Relaxed crystal structures

Zr4Ni4Sn3Sb (P-43m), relaxed in r2SCAN:
{"group": "P-43m", "cell": {"a": 6.111}, "sites": [["Sb", "1a", 0, 0, 0], ["Sn", "3c", 0, 0.5, 0.5], ["Zr", "1b", 0.5, 0.5, 0.5], ["Zr", "3d", 0.5, 0, 0], ["Ni", "4e", 0.2479, 0.2479, 0.2479]]}

Zr15Ni16Sn16Sb (I-43m), relaxed in r2SCAN:
{"group": "I-43m", "cell": {"a": 12.248}, "sites": [["Sb", "2a", 0, 0, 0], ["Zr", "24g", 0.2504, 0.2504, -0.0007], ["Zr", "6b", 0, 0.5, 0.5], ["Sn", "12e", 0.253, 0, 0], ["Sn", "12d", 0.25, 0.5, 0], ["Sn", "8c", 0.2489, 0.2489, 0.2489], ["Ni", "8c", 0.1238, 0.1238, 0.1238], ["Ni", "24g", 0.3742, 0.3742, 0.1245]]}

Zr26Ni27Sn27 (F-43m), relaxed in r2SCAN:
{"group": "F-43m", "cell": {"a": 18.335}, "sites": [["Zr", "48h", 0.1663, 0.1663, -0.0009], ["Zr", "24f", 0.3331, 0, 0], ["Zr", "16e", 0.3339, 0.3339, 0.3339], ["Zr", "16e", 0.6666, 0.6666, 0.6666], ["Sn", "4b", 0.5, 0.5, 0.5], ["Sn", "24f", 0.1647, 0, 0], ["Sn", "16e", 0.1668, 0.1668, 0.1668], ["Sn", "16e", 0.833, 0.833, 0.833], ["Sn", "48h", 0.1668, 0.1668, 0.5001], ["Ni", "16e", 0.0827, 0.0827, 0.0827], ["Ni", "16e", 0.4165, 0.4165, 0.4165], ["Ni", "4d", 0.75, 0.75, 0.75], ["Ni", "24g", 0.0836, 0.25, 0.25], ["Ni", "48h", 0.0833, 0.0833, 0.75]]}

Zr15Ni16Sn14Sb2 (I-42m), relaxed in r2SCAN:
{"group": "I-42m", "cell": {"a": 12.215, "c": 12.198}, "sites": [["Zr", "8i", 0.2496, 0.2496, 0.0018], ["Zr", "16j", 0.2508, 0.0003, 0.2494], ["Zr", "2b", 0, 0, 0.5], ["Zr", "4c", 0, 0.5, 0], ["Sb", "4e", 0, 0, 0.2425], ["Sn", "8f", 0.2427, 0, 0], ["Sn", "4d", 0, 0.5, 0.25], ["Sn", "8g", 0.2499, 0, 0.5], ["Sn", "8i", 0.251, 0.251, 0.2519], ["Ni", "8i", 0.1272, 0.1272, 0.1289], ["Ni", "8i", 0.3768, 0.3768, 0.1265], ["Ni", "16j", 0.3755, 0.125, 0.3755]]}

Zr26Ni27Sn26Sb (F-43m), relaxed in r2SCAN:
{"group": "F-43m", "cell": {"a": 18.331}, "sites": [["Zr", "48h", 0.1661, 0.1661, -0.0005], ["Zr", "24f", 0.3315, 0, 0], ["Zr", "16e", 0.334, 0.334, 0.334], ["Zr", "16e", 0.6667, 0.6667, 0.6667], ["Sb", "4b", 0.5, 0.5, 0.5], ["Sn", "24f", 0.163, 0, 0], ["Sn", "16e", 0.1671, 0.1671, 0.1671], ["Sn", "16e", 0.8332, 0.8332, 0.8332], ["Sn", "48h", 0.1668, 0.1668, 0.5003], ["Ni", "16e", 0.0838, 0.0838, 0.0838], ["Ni", "16e", 0.4173, 0.4173, 0.4173], ["Ni", "4d", 0.75, 0.75, 0.75], ["Ni", "24g", 0.0836, 0.25, 0.25], ["Ni", "48h", 0.0831, 0.0831, 0.75]]}

Zr15Ni16Sn14Sb2 (Cm), relaxed in r2SCAN:
{"group": "Cm", "cell": {"a": 12.216, "b": 17.269, "c": 10.552, "beta": 125.15}, "sites": [["Zr", "2a", 0.25, 0, 0.5], ["Zr", "2a", 0.748, 0, 0.4999], ["Zr", "4b", -0.0021, 0.2501, -0.0026], ["Zr", "4b", 0.3736, 0.1237, 0.2485], ["Zr", "4b", 0.8715, 0.1256, 0.2476], ["Zr", "4b", 0.1238, 0.1251, 0.7485], ["Zr", "4b", 0.626, 0.1246, 0.7509], ["Zr", "2a", 0.4992, 0, -0.0009], ["Zr", "4b", 0.2489, 0.2502, 0.4995], ["Sb", "4b", 0.1191, 0.1212, 0.2409], ["Sn", "4b", 0.8769, 0.1223, 0.7543], ["Sn", "2a", 0.2422, 0, -0.0025], ["Sn", "2a", 0.7564, 0, -0.0001], ["Sn", "4b", 0.4984, 0.2495, 0.4984], ["Sn", "4b", 0.6231, 0.1251, 0.2486], ["Sn", "4b", 0.374, 0.1249, 0.7485], ["Sn", "2a", 0.5004, 0, 0.501], ["Sn", "2a", -0.0021, 0, 0.4967], ["Sn", "4b", 0.7477, 0.2512, -0.0015], ["Ni", "2a", 0.2537, 0, 0.2554], ["Ni", "2a", -0.0012, 0, 0.7476], ["Ni", "4b", 0.8726, 0.1279, 0.0004], ["Ni", "2a", 0.4994, 0, 0.75], ["Ni", "2a", 0.7487, 0, 0.249], ["Ni", "4b", 0.8737, 0.3753, -0.0015], ["Ni", "4b", 0.6244, 0.1252, 0.4993], ["Ni", "4b", 0.1234, 0.1249, 0.496], ["Ni", "4b", 0.747, 0.2516, 0.2489], ["Ni", "4b", 0.4982, 0.2502, 0.7483]]}

Zr15Ni16Sn14Sb2 (Fmm2), relaxed in r2SCAN:
{"group": "Fmm2", "cell": {"a": 17.313, "b": 17.224, "c": 12.215}, "sites": [["Zr", "8d", 0.2495, 0, 0.0017], ["Zr", "8c", 0, 0.2494, 0], ["Zr", "16e", 0.1247, 0.1249, 0.2507], ["Zr", "16e", 0.124, 0.1256, 0.7516], ["Zr", "4a", 0, 0, 0.5007], ["Zr", "8b", 0.25, 0.25, -0.0005], ["Sn", "16e", 0.1205, 0.1205, 0.0009], ["Sn", "4a", 0, 0, 0.24], ["Sn", "4a", 0, 0, 0.7572], ["Sn", "8b", 0.25, 0.25, 0.2495], ["Sn", "16e", 0.1249, 0.1251, 0.5007], ["Sn", "8c", 0, 0.2513, 0.7489], ["Sb", "8d", 0.2515, 0, 0.2521], ["Ni", "8d", 0.1314, 0, 0.132], ["Ni", "8c", 0, 0.1279, 0.8721], ["Ni", "8d", 0.3748, 0, 0.127], ["Ni", "8c", 0, 0.3756, 0.8752], ["Ni", "16e", 0.2506, 0.1242, 0.3755], ["Ni", "16e", 0.1252, 0.2505, 0.625]]}
